Relaxed structures from a DFT study of interstitial H in a stack of amorphous HfO2 between TiN(001) electrodes

They can include metastable forms and reference structures, such as a clean host or a free molecule. Learned potentials proposed many of the starting structures, and made any amorphous part.

A periodic cell (HHf53N65O106Ti65), relaxed in r2SCAN:
290
Lattice="10.79 0 0 0 10.79 0 -0.3902 -0.1193 27.2244" pbc="T T T"
Ti 2.401 0.704 0.048
N 4.481 1.145 0.049
Ti 5.701 5.71 0.028
N 1.148 6.926 0.032
N 9.428 8.632 -0.001
N 0.324 0.299 0.058
Ti 6.538 1.66 0.068
N 8.628 1.976 0.062
Ti 10.693 2.298 0.085
Ti 8.166 4.051 0.064
Ti 1.62 4.911 0.053
N 7.776 6.136 0.05
Ti 9.85 6.54 0.084
Ti 3.242 7.327 0.052
Ti 7.32 8.127 0.066
Ti 0.752 9.023 0.101
Ti 4.873 9.867 0.077
Ti 9.074 10.762 0.115
N 2.401 0.721 2.131
Ti 4.477 1.136 2.125
N 6.544 1.562 2.137
Ti 8.622 1.973 2.147
N 10.702 2.378 2.128
Ti 2 2.785 2.094
N 4.058 3.216 2.086
Ti 6.123 3.621 2.094
N 8.201 4.048 2.129
Ti 10.293 4.462 2.084
N 1.575 4.864 2.109
Ti 3.627 5.292 2.081
N 5.71 5.703 2.093
Ti 7.783 6.126 2.141
N 9.863 6.532 2.143
Ti 1.152 6.931 2.143
N 3.229 7.358 2.112
Ti 5.314 7.782 2.131
N 7.372 8.199 2.125
Ti 9.445 8.599 2.083
Ti 2.815 9.435 2.055
N 4.882 9.855 2.14
Ti 6.946 10.291 2.068
Ti 0.324 0.316 2.157
N 0.739 9.02 2.157
N 9.038 10.692 2.152
N 4.468 1.14 4.249
N 8.619 1.964 4.245
Ti 10.695 2.381 4.235
N 1.984 2.796 4.218
Ti 4.054 3.22 4.206
N 6.127 3.627 4.215
Ti 8.203 4.039 4.225
N 10.283 4.459 4.22
Ti 1.581 4.869 4.204
N 3.639 5.284 4.224
Ti 5.701 5.704 4.219
N 7.794 6.118 4.24
N 1.153 6.946 4.229
Ti 3.224 7.372 4.223
N 5.306 7.778 4.219
Ti 7.386 8.209 4.246
Ti 0.736 9.032 4.247
N 2.815 9.44 4.239
Ti 4.888 9.847 4.243
N 6.96 10.267 4.242
N 0.323 0.305 4.265
Ti 2.401 0.708 4.255
Ti 6.548 1.537 4.255
Ti 9.87 6.535 4.257
N 9.453 8.608 4.25
Ti 9.033 10.677 4.272
N 10.69 2.382 6.344
Ti 1.975 2.792 6.341
N 4.052 3.209 6.326
Ti 6.126 3.614 6.326
N 8.206 4.029 6.334
Ti 10.296 4.464 6.336
N 5.72 5.698 6.306
Ti 1.132 6.953 6.311
N 3.231 7.362 6.314
Ti 5.331 7.785 6.306
N 7.393 8.189 6.347
Ti 0.32 0.31 6.375
N 2.385 0.738 6.358
Ti 4.455 1.16 6.395
N 6.544 1.542 6.351
Ti 8.606 1.967 6.352
N 1.566 4.872 6.357
Ti 3.651 5.258 6.383
Ti 7.799 6.103 6.354
N 9.872 6.526 6.356
Ti 9.468 8.596 6.399
N 0.736 9.027 6.353
Ti 2.807 9.459 6.421
N 4.889 9.857 6.352
Ti 6.963 10.253 6.404
N 9.035 10.677 6.391
Ti 3.234 7.336 8.284
Ti 2.325 0.77 8.417
Ti 6.563 1.53 8.402
Ti -0.113 2.435 8.389
N 1.959 2.814 8.446
Ti 4.044 3.283 8.401
N 6.128 3.611 8.384
Ti 8.202 3.947 8.391
N 10.287 4.448 8.436
Ti 5.712 5.722 8.364
Ti 9.964 6.48 8.424
N 1.167 6.96 8.427
N 5.313 7.778 8.414
Ti 7.386 8.212 8.402
Ti 0.72 8.994 8.401
Ti 4.936 9.786 8.399
N 4.441 1.161 8.546
N 8.598 1.944 8.519
Ti 1.532 4.875 8.478
N 3.636 5.325 8.537
N 7.812 6.085 8.489
N 2.827 9.413 8.542
Ti 9.031 10.708 8.47
N 0.314 0.336 8.593
N 9.496 8.592 8.588
N 6.962 10.227 8.611
O 5.735 5.733 10.434
O 10.439 2.369 10.521
O 8.18 3.988 10.491
O 7.63 8.114 10.49
O 0.749 9.217 10.542
O 2.42 0.552 10.648
O 6.497 1.29 10.591
O 4.057 3.335 10.612
O 1.646 5.127 10.596
Hf 7.696 5.933 10.618
O 9.835 6.462 10.609
O 4.785 10.032 10.647
Hf 4.404 1.403 10.689
Hf 3.77 5.329 10.712
Hf 2.844 9.229 10.653
O 9.032 10.684 10.702
H 0.038 3.168 10.898
Hf 9.705 8.459 11.13
Hf 0.307 0.497 11.226
O 3.406 7.362 11.163
Hf 6.767 9.86 11.233
Hf 8.187 2.19 11.351
Hf 0.58 5.615 12.199
O 5.718 8.474 12.533
O 8.349 9.012 12.625
O 7.648 6.111 12.687
O 1.267 1.405 12.77
O 4.174 1.626 12.782
O 9.566 1.57 12.807
O 7.136 3.047 12.814
O 4.239 5.413 12.819
O 10.518 7.435 12.771
O 2.629 9.268 12.832
O -0.085 9.948 12.811
O 7.006 0.289 12.911
O 10.061 4.294 12.902
O 1.906 4.008 13.078
Hf 3.982 7.484 13.277
O 1.894 6.611 13.552
Hf 2.774 0.439 13.722
Hf 3.807 3.602 13.694
Hf 7.201 7.781 13.795
Hf 8.967 10.655 13.81
Hf 7.74 4.509 13.923
Hf 0.403 2.878 13.991
Hf 0.848 8.469 14.143
Hf 6.088 0.744 14.742
O 5.49 7.181 14.687
O 4.422 10.305 14.708
O 2.446 2.188 14.837
O 7.383 9.411 14.995
O 5.009 2.363 15.142
O 6.241 4.709 15.139
O 8.036 1.175 15.165
O 2.954 7.906 15.189
O 1.751 10.162 15.175
O 8.995 3.861 15.341
O 8.186 6.524 15.341
O 9.939 9.569 15.308
O 0.6 4.635 15.436
O -0.095 1.532 15.487
O 3.445 4.526 15.487
Hf 2.067 5.996 15.634
O 0.3 7.161 15.791
Hf 9.762 5.515 16.413
Hf 6.217 6.249 16.42
Hf 3.78 9.434 16.451
Hf 9.032 2.289 16.644
Hf 3.537 2.621 16.607
O 6.178 -0.034 16.71
Hf 0.408 10.622 16.655
Hf 8.006 9.636 16.927
O 3.307 0.674 17.084
O 4.801 7.777 17.124
O 9.334 0.42 17.404
O 7.354 2.426 17.65
O 10.196 3.638 17.692
O 7.699 5.273 17.695
O 2.11 6.386 17.696
O 1.986 9.301 17.709
O 5.03 5.229 17.82
O 7.264 7.873 17.82
O 4.936 2.54 18.038
O 2.368 3.613 17.985
O 10.133 9.106 17.986
O 1.03 1.103 18.113
O 10.071 6.418 18.274
Hf 0.806 7.763 18.549
O 4.495 9.883 18.49
Hf 5.942 0.837 18.659
Hf 6.406 3.865 18.682
O 7.556 10.416 18.833
Hf 3.296 5.233 18.964
Hf 2.68 0.111 19.059
Hf 0.688 2.885 19.121
Hf 5.385 8.099 19.068
Hf 8.33 6.518 19.415
Hf 9.514 10.385 19.598
O 9.744 1.602 19.783
O 3.805 7.053 19.942
O 6.833 2.127 20.057
O 6.395 6.632 20.085
O 0.704 10.034 20.097
O 4.44 1.011 20.189
O 4.703 4.226 20.229
O 7.637 4.547 20.228
O 8.642 8.483 20.184
O 1.954 1.637 20.417
O 2.072 4.364 20.409
O 1.158 7.09 20.405
O 10.347 3.824 20.547
O 5.96 9.342 20.612
O 3.057 9.647 20.759
Hf 8.54 2.807 20.864
O 9.377 6.256 21.198
Hf 3.437 2.851 21.497
Hf 0.451 5.355 21.518
Hf 5.75 5.377 21.687
Hf 1.505 -0.02 21.836
Hf 2.787 7.641 21.783
Hf 4.72 10.443 21.813
O 9.062 10.62 21.776
Hf 7.656 9.065 21.852
O 3.293 0.961 22.551
O 6.656 7.237 22.641
O 4.976 3.507 22.697
O 4.167 6.171 22.666
O 8.413 2.364 22.769
O 1.717 6.236 22.839
O 4.279 8.67 22.776
O 1.713 9.116 22.921
O 0.536 1.207 23.044
O 2.214 3.546 22.95
O 7.096 4.777 23.005
O 6.442 10.381 22.954
O 10.075 4.798 23.114
Hf 8.549 6.197 23.07
O 8.997 8.205 23.104
Hf 9.434 0.996 23.598
Hf 2.957 5.232 24.319
Hf 5.17 7.555 24.31
Hf 5.936 3.589 24.611
Hf 1.725 2.384 24.677
O 5.128 5.554 24.986
O 3.087 7.256 24.986
Hf 2.324 9.274 24.981
O 8.566 10.515 24.951
O 6.114 1.61 25.066
O 10.348 2.298 25.055
O 3.613 3.302 25.093
Hf 9.843 4.315 25.111
O 9.254 6.386 25.054
O 6.943 8.276 25.115
Hf 9.209 8.471 25.124
O 4.546 9.538 25.125
Hf 6.398 10.443 25.073
O 2.128 0.501 25.16
O 7.86 3.887 25.238
O 1.193 4.558 25.151
O 0.34 8.926 25.214
N 1.607 2.631 27.061
N 5.729 3.553 27.059
N 2.433 9.29 27.137
Ti 3.678 3.086 27.211
N 9.902 4.327 27.21
N 3.242 5.176 27.164
N 4.92 7.649 27.195
N 6.567 10.202 27.181

A periodic cell (HHf53N65O106Ti65), relaxed in r2SCAN:
290
Lattice="10.79 0 0 0 10.79 0 -0.3902 -0.1193 27.2244" pbc="T T T"
Ti 2.403 0.709 0.046
N 4.478 1.148 0.047
Ti 5.698 5.711 0.027
N 1.147 6.929 0.03
Ti 3.239 7.331 0.049
N 0.323 0.304 0.059
Ti 6.535 1.665 0.068
N 8.628 1.982 0.066
Ti 10.692 2.301 0.087
Ti 8.163 4.057 0.061
Ti 1.62 4.914 0.054
N 7.776 6.139 0.052
Ti 9.852 6.546 0.082
Ti 7.32 8.13 0.064
Ti 0.749 9.027 0.099
Ti 4.874 9.873 0.072
Ti 9.071 10.763 0.111
N 2.398 0.729 2.128
Ti 4.474 1.144 2.124
N 6.544 1.569 2.134
Ti 8.622 1.982 2.149
N 10.7 2.384 2.131
Ti 1.995 2.793 2.098
N 4.055 3.222 2.087
Ti 6.121 3.628 2.091
N 8.2 4.053 2.132
Ti 10.291 4.468 2.091
N 1.572 4.868 2.114
Ti 3.623 5.295 2.078
N 5.708 5.708 2.092
Ti 7.785 6.129 2.142
N 9.863 6.536 2.144
Ti 1.151 6.932 2.142
N 3.226 7.361 2.109
Ti 5.31 7.784 2.128
N 7.371 8.202 2.12
Ti 9.448 8.602 2.077
Ti 2.812 9.439 2.055
N 4.88 9.86 2.132
Ti 6.945 10.295 2.067
N 9.038 10.697 2.149
Ti 0.323 0.324 2.155
N 0.738 9.026 2.154
N 4.467 1.145 4.245
Ti 6.549 1.546 4.246
N 8.618 1.969 4.25
Ti 10.69 2.378 4.238
N 1.979 2.802 4.223
Ti 4.056 3.231 4.214
N 6.123 3.633 4.208
Ti 8.193 4.046 4.241
Ti 1.583 4.871 4.216
N 3.637 5.292 4.222
Ti 5.696 5.709 4.214
N 7.791 6.124 4.239
N 1.151 6.955 4.229
Ti 3.222 7.374 4.218
N 5.303 7.786 4.213
Ti 7.385 8.212 4.236
N 9.451 8.616 4.24
Ti 0.734 9.044 4.242
N 2.815 9.447 4.235
Ti 4.885 9.854 4.235
N 6.957 10.273 4.234
N 0.322 0.312 4.259
Ti 2.397 0.721 4.252
N 10.281 4.463 4.252
Ti 9.869 6.549 4.268
Ti 9.034 10.677 4.269
N 6.542 1.548 6.341
Ti 1.959 2.797 6.348
N 4.045 3.216 6.324
Ti 6.127 3.611 6.31
N 8.201 4.037 6.338
Ti 10.289 4.463 6.348
N 5.716 5.707 6.303
Ti 7.808 6.109 6.348
Ti 1.131 6.956 6.309
N 3.229 7.371 6.309
Ti 5.328 7.806 6.295
N 7.393 8.197 6.338
N 0.736 9.039 6.342
N 4.888 9.864 6.343
Ti 0.325 0.334 6.366
N 2.385 0.746 6.355
Ti 4.454 1.153 6.381
Ti 8.607 1.98 6.357
N 10.683 2.389 6.381
N 1.559 4.877 6.366
Ti 3.631 5.273 6.386
N 9.874 6.533 6.359
Ti 9.467 8.595 6.387
Ti 2.817 9.466 6.407
Ti 6.95 10.266 6.383
N 9.035 10.685 6.382
Ti 3.23 7.347 8.285
Ti 2.353 0.785 8.418
Ti 6.557 1.511 8.4
N 1.959 2.819 8.448
Ti 4.066 3.289 8.392
N 6.115 3.615 8.392
Ti 8.075 3.951 8.373
Ti 5.681 5.742 8.361
Ti 9.976 6.611 8.41
N 1.178 6.984 8.415
N 5.313 7.795 8.403
Ti 7.383 8.221 8.393
Ti 0.73 9.048 8.393
Ti 4.937 9.796 8.394
N 4.448 1.165 8.546
N 8.574 1.95 8.52
Ti -0.102 2.325 8.485
N 10.298 4.476 8.531
Ti 1.624 4.892 8.475
N 3.65 5.337 8.542
N 7.803 6.099 8.474
N 2.838 9.422 8.54
Ti 9.023 10.675 8.461
N 0.322 0.327 8.571
N 9.492 8.611 8.572
N 6.955 10.23 8.573
H 10.166 4.398 9.543
O 8.218 4.044 10.432
O 5.736 5.75 10.422
O 10.393 2.295 10.498
O 7.639 8.133 10.48
O 0.759 9.232 10.526
O 2.443 0.579 10.63
O 6.533 1.287 10.58
O 4.072 3.342 10.595
O 1.665 5.175 10.583
Hf 7.691 5.978 10.613
O 9.839 6.485 10.584
O 4.798 10.044 10.643
Hf 4.441 1.415 10.707
Hf 3.769 5.337 10.729
Hf 2.842 9.254 10.664
O 9.003 10.644 10.698
O 3.421 7.383 11.141
Hf 0.307 0.584 11.214
Hf 8.323 2.203 11.225
Hf 9.728 8.49 11.162
Hf 6.78 9.874 11.258
Hf 0.575 5.585 12.197
O 5.717 8.465 12.535
O 8.342 9.002 12.64
O 7.239 3.043 12.723
O 7.656 6.12 12.677
O 1.289 1.378 12.799
O 4.175 1.639 12.779
O 9.59 1.557 12.797
O 4.23 5.413 12.813
O 10.515 7.41 12.77
O 2.638 9.275 12.829
O -0.103 9.924 12.8
O 6.974 0.256 12.949
O 10.023 4.323 12.968
O 1.898 4.005 13.075
Hf 3.982 7.492 13.273
O 1.888 6.606 13.539
Hf 2.794 0.437 13.744
Hf 3.81 3.601 13.708
Hf 7.197 7.772 13.81
Hf 8.964 10.655 13.803
Hf 7.793 4.476 13.86
Hf 0.399 2.86 13.968
Hf 0.835 8.469 14.134
O 5.477 7.173 14.685
O 4.431 10.286 14.726
Hf 6.102 0.722 14.776
O 2.456 2.194 14.843
O 7.382 9.402 15.015
O 5.013 2.351 15.145
O 6.257 4.699 15.075
O 8.047 1.185 15.158
O 2.945 7.898 15.183
O 1.751 10.155 15.175
O 9.94 9.571 15.307
O 8.965 3.866 15.373
O 0.591 4.626 15.441
O 8.178 6.542 15.362
O -0.086 1.539 15.492
O 3.45 4.527 15.493
Hf 2.053 5.986 15.62
O 0.295 7.16 15.79
Hf 9.752 5.511 16.409
Hf 6.21 6.198 16.387
Hf 3.768 9.408 16.454
Hf 9.033 2.287 16.648
Hf 3.544 2.61 16.614
Hf 0.409 10.625 16.65
O 6.207 -0.039 16.735
Hf 8.022 9.611 16.939
O 3.298 0.662 17.08
O 4.799 7.755 17.122
O 9.335 0.413 17.404
O 7.361 2.412 17.671
O 10.199 3.631 17.704
O 7.686 5.26 17.696
O 2.105 6.373 17.689
O 1.982 9.291 17.712
O 5.024 5.193 17.807
O 7.265 7.866 17.846
O 4.942 2.514 18.045
O 2.372 3.598 17.991
O 10.132 9.098 17.985
O 1.026 1.092 18.123
O 10.063 6.408 18.274
Hf 0.801 7.748 18.539
O 4.495 9.872 18.488
Hf 5.957 0.821 18.675
Hf 6.403 3.85 18.689
O 7.571 10.405 18.852
Hf 3.296 5.226 18.955
Hf 2.681 0.103 19.058
Hf 0.687 2.88 19.123
Hf 5.392 8.09 19.056
Hf 8.322 6.512 19.409
Hf 9.523 10.381 19.598
O 9.745 1.596 19.791
O 3.805 7.043 19.938
O 6.833 2.116 20.076
O 6.389 6.623 20.09
O 0.71 10.032 20.103
O 4.44 1.003 20.194
O 4.701 4.217 20.23
O 7.636 4.539 20.232
O 8.653 8.475 20.192
O 1.959 1.632 20.421
O 2.073 4.362 20.408
O 1.156 7.085 20.4
O 10.351 3.817 20.557
O 5.959 9.336 20.611
O 3.059 9.642 20.761
Hf 8.541 2.802 20.87
O 9.373 6.248 21.199
Hf 3.437 2.846 21.491
Hf 0.45 5.354 21.514
Hf 5.748 5.372 21.684
Hf 1.508 -0.021 21.836
Hf 2.789 7.638 21.773
Hf 7.658 9.061 21.846
Hf 4.72 10.439 21.811
O 9.067 10.617 21.787
O 3.296 0.958 22.555
O 6.656 7.235 22.644
O 4.975 3.503 22.699
O 4.167 6.168 22.666
O 8.417 2.364 22.778
O 1.718 6.235 22.836
O 4.276 8.666 22.779
O 2.216 3.545 22.949
O 1.712 9.113 22.921
O 0.54 1.21 23.047
O 7.093 4.776 23.009
O 6.443 10.379 22.954
O 10.077 4.798 23.119
Hf 8.549 6.195 23.068
O 8.996 8.202 23.105
Hf 9.437 0.99 23.595
Hf 2.956 5.233 24.312
Hf 5.172 7.555 24.306
Hf 5.936 3.592 24.604
Hf 1.723 2.384 24.667
O 5.127 5.553 24.987
O 3.085 7.256 24.988
Hf 2.324 9.275 24.973
O 8.566 10.517 24.955
O 6.115 1.613 25.068
O 10.351 2.3 25.059
O 3.611 3.304 25.094
Hf 9.845 4.316 25.112
O 9.254 6.387 25.057
O 6.942 8.278 25.116
Hf 9.209 8.472 25.121
O 4.545 9.541 25.125
Hf 6.398 10.446 25.067
O 2.127 0.503 25.162
O 7.86 3.891 25.242
O 1.194 4.558 25.153
O 0.339 8.931 25.213
N 1.605 2.635 27.068
N 5.729 3.556 27.062
N 2.433 9.294 27.134
Ti 3.675 3.09 27.207
N 9.9 4.331 27.217
N 3.241 5.18 27.165
N 4.92 7.654 27.194
N 9.036 8.516 27.221
N 6.564 10.208 27.178

A periodic cell (HHf53N65O106Ti65), relaxed in r2SCAN:
290
Lattice="10.79 0 0 0 10.79 0 -0.3902 -0.1193 27.2244" pbc="T T T"
Ti 2.406 0.71 0.048
N 4.481 1.154 0.05
Ti 5.701 5.713 0.027
N 7.778 6.144 0.046
N 1.151 6.931 0.031
N 0.327 0.308 0.06
Ti 6.538 1.669 0.067
N 8.632 1.982 0.062
Ti 10.697 2.304 0.088
Ti 8.167 4.059 0.062
Ti 1.624 4.916 0.052
Ti 9.855 6.547 0.084
Ti 3.243 7.334 0.051
Ti 7.32 8.129 0.061
Ti 0.756 9.035 0.1
Ti 4.874 9.877 0.076
Ti 9.075 10.768 0.112
N 2.402 0.731 2.135
Ti 4.476 1.148 2.126
N 6.547 1.572 2.136
Ti 8.626 1.985 2.145
N 10.704 2.388 2.132
Ti 2.002 2.795 2.103
N 4.058 3.225 2.094
Ti 6.123 3.629 2.09
N 8.203 4.056 2.128
Ti 10.298 4.468 2.09
N 1.577 4.872 2.114
Ti 3.628 5.297 2.085
N 5.71 5.711 2.09
Ti 7.784 6.131 2.137
N 9.866 6.538 2.139
Ti 1.156 6.938 2.138
N 3.231 7.367 2.111
Ti 5.313 7.791 2.128
N 7.374 8.208 2.116
Ti 9.449 8.609 2.082
Ti 2.816 9.445 2.053
N 4.882 9.866 2.135
Ti 6.948 10.302 2.07
N 9.042 10.703 2.149
Ti 0.328 0.33 2.161
N 0.742 9.029 2.154
N 8.621 1.974 4.246
Ti 10.691 2.391 4.239
Ti 4.061 3.229 4.23
N 6.13 3.64 4.208
Ti 8.201 4.046 4.228
N 10.286 4.467 4.224
Ti 1.581 4.887 4.222
N 3.641 5.296 4.225
Ti 5.702 5.713 4.214
N 7.795 6.131 4.232
Ti 9.873 6.542 4.247
N 1.153 6.959 4.224
Ti 3.224 7.386 4.216
N 5.309 7.79 4.211
Ti 7.388 8.219 4.234
N 9.454 8.619 4.242
Ti 0.743 9.039 4.243
N 2.817 9.45 4.238
Ti 4.885 9.861 4.237
N 6.963 10.277 4.235
N 0.324 0.317 4.268
Ti 2.4 0.717 4.267
N 4.471 1.152 4.251
Ti 6.553 1.554 4.252
N 1.983 2.806 4.255
Ti 9.039 10.693 4.266
N 6.546 1.556 6.347
N 4.054 3.22 6.333
Ti 6.125 3.633 6.313
N 8.208 4.044 6.326
Ti 10.3 4.465 6.34
N 5.722 5.713 6.298
Ti 7.804 6.131 6.337
N 9.872 6.538 6.345
Ti 1.127 6.952 6.304
N 3.232 7.38 6.312
Ti 5.344 7.798 6.293
N 7.396 8.203 6.333
N 0.736 9.039 6.347
N 4.891 9.872 6.346
Ti 0.321 0.338 6.378
N 2.385 0.752 6.364
Ti 4.451 1.175 6.392
Ti 8.623 1.974 6.356
N 10.691 2.395 6.384
Ti 1.968 2.809 6.354
N 1.567 4.884 6.369
Ti 3.653 5.266 6.377
Ti 9.456 8.613 6.378
Ti 2.813 9.484 6.417
Ti 6.964 10.257 6.383
N 9.038 10.69 6.385
Ti 3.246 7.367 8.28
Ti 2.339 0.663 8.42
Ti 6.59 1.534 8.401
Ti 4.164 3.31 8.386
N 6.138 3.633 8.392
Ti 8.177 3.99 8.38
N 10.288 4.47 8.429
Ti 5.72 5.756 8.355
Ti 9.935 6.51 8.417
N 1.164 6.981 8.434
N 5.32 7.797 8.402
Ti 7.392 8.226 8.395
Ti 0.725 8.975 8.395
Ti 4.939 9.801 8.393
N 4.451 1.177 8.546
N 8.579 1.952 8.542
Ti 10.562 2.434 8.499
Ti 1.504 5.008 8.47
N 3.644 5.338 8.526
N 7.81 6.113 8.476
N 2.836 9.411 8.542
Ti 9.035 10.689 8.464
N 0.314 0.329 8.563
N 1.96 2.808 8.575
N 9.485 8.608 8.554
N 6.962 10.234 8.573
H 1.967 2.918 9.595
O 8.192 4.042 10.446
O 5.739 5.755 10.417
O 10.404 2.292 10.514
O 7.641 8.133 10.481
O 0.757 9.218 10.524
O 2.437 0.58 10.614
O 6.541 1.293 10.585
O 4.05 3.337 10.576
O 1.677 5.158 10.574
Hf 7.699 5.97 10.624
O 9.837 6.481 10.592
O 4.798 10.046 10.646
Hf 4.459 1.408 10.698
Hf 3.778 5.347 10.711
Hf 2.84 9.254 10.674
O 9.006 10.636 10.698
O 3.419 7.38 11.143
Hf 0.297 0.566 11.203
Hf 8.327 2.217 11.239
Hf 9.723 8.484 11.165
Hf 6.783 9.87 11.26
Hf 0.548 5.571 12.172
O 5.711 8.458 12.534
O 8.335 8.997 12.642
O 7.232 3.031 12.741
O 7.646 6.114 12.682
O 1.283 1.358 12.792
O 4.159 1.638 12.765
O 9.587 1.552 12.808
O 4.223 5.402 12.803
O 10.503 7.397 12.771
O 2.633 9.268 12.828
O -0.11 9.91 12.797
O 6.968 0.248 12.952
O 10.009 4.313 12.967
O 1.882 3.989 13.056
Hf 3.975 7.48 13.272
O 1.875 6.591 13.529
Hf 2.79 0.432 13.745
Hf 3.791 3.593 13.696
Hf 7.188 7.768 13.811
Hf 8.961 10.647 13.807
Hf 7.781 4.472 13.87
Hf 0.388 2.844 13.959
Hf 0.829 8.456 14.131
O 5.47 7.164 14.684
O 4.428 10.279 14.724
Hf 6.099 0.717 14.779
O 2.444 2.187 14.837
O 7.377 9.394 15.018
O 5.002 2.342 15.134
O 6.248 4.693 15.087
O 8.045 1.173 15.165
O 2.937 7.887 15.175
O 1.747 10.144 15.173
O 9.936 9.566 15.308
O 8.955 3.859 15.378
O 0.581 4.617 15.436
O 8.171 6.535 15.362
O -0.091 1.531 15.492
O 3.44 4.517 15.483
Hf 2.042 5.974 15.61
O 0.288 7.153 15.789
Hf 9.746 5.504 16.408
Hf 6.205 6.196 16.39
Hf 3.759 9.402 16.45
Hf 3.539 2.605 16.608
Hf 0.407 10.618 16.65
O 6.202 -0.043 16.737
Hf 9.033 2.281 16.652
Hf 8.018 9.61 16.94
O 3.289 0.657 17.074
O 4.793 7.753 17.122
O 9.334 0.407 17.408
O 7.359 2.408 17.673
O 10.196 3.628 17.703
O 7.68 5.258 17.699
O 2.101 6.365 17.681
O 1.978 9.286 17.711
O 5.018 5.189 17.806
O 7.26 7.864 17.847
O 4.938 2.508 18.039
O 2.37 3.593 17.989
O 10.13 9.093 17.986
O 1.022 1.089 18.123
O 10.058 6.402 18.274
Hf 0.798 7.739 18.532
O 4.489 9.872 18.486
Hf 5.954 0.818 18.676
Hf 6.398 3.846 18.688
O 7.569 10.403 18.853
Hf 3.291 5.224 18.952
Hf 2.677 0.101 19.057
Hf 0.685 2.877 19.123
Hf 5.387 8.09 19.056
Hf 8.317 6.511 19.409
Hf 9.523 10.378 19.597
O 9.742 1.595 19.791
O 3.799 7.043 19.935
O 6.829 2.115 20.078
O 6.384 6.623 20.09
O 0.709 10.035 20.104
O 4.437 1.002 20.195
O 4.698 4.214 20.229
O 7.628 4.538 20.233
O 8.65 8.475 20.193
O 1.957 1.631 20.421
O 2.069 4.36 20.406
O 1.152 7.084 20.397
O 10.346 3.817 20.554
O 5.956 9.337 20.611
O 3.057 9.641 20.762
Hf 8.538 2.802 20.869
O 9.368 6.248 21.199
Hf 3.437 2.844 21.488
Hf 0.447 5.355 21.51
Hf 5.748 5.369 21.682
Hf 1.507 -0.021 21.836
Hf 2.788 7.638 21.771
Hf 7.657 9.062 21.846
Hf 4.719 10.439 21.812
O 9.067 10.617 21.789
O 3.295 0.958 22.557
O 6.656 7.237 22.645
O 4.975 3.502 22.698
O 4.167 6.169 22.663
O 8.418 2.365 22.778
O 1.717 6.235 22.833
O 4.273 8.667 22.781
O 2.218 3.545 22.948
O 1.711 9.113 22.922
O 0.542 1.211 23.048
O 7.092 4.777 23.009
O 6.441 10.38 22.955
O 10.077 4.8 23.118
Hf 8.548 6.197 23.068
O 8.996 8.203 23.105
Hf 9.438 0.991 23.595
Hf 2.958 5.234 24.308
Hf 5.173 7.556 24.306
Hf 5.938 3.593 24.604
Hf 1.726 2.385 24.664
O 5.126 5.554 24.985
O 3.086 7.257 24.986
Hf 2.328 9.277 24.971
O 8.568 10.518 24.955
O 6.117 1.615 25.069
O 10.355 2.301 25.06
O 3.612 3.305 25.095
Hf 9.846 4.315 25.109
O 9.258 6.388 25.055
O 6.944 8.28 25.117
Hf 9.213 8.473 25.121
O 4.547 9.543 25.125
Hf 6.399 10.448 25.068
O 2.13 0.505 25.166
O 7.862 3.891 25.239
O 1.197 4.557 25.152
O 0.343 8.934 25.215
N 1.609 2.64 27.079
N 5.73 3.559 27.063
N 2.436 9.298 27.133
Ti 3.68 3.092 27.207
N 9.906 4.334 27.21
N 3.243 5.18 27.171
N 4.923 7.655 27.193
N 9.038 8.52 27.221
N 6.568 10.209 27.179
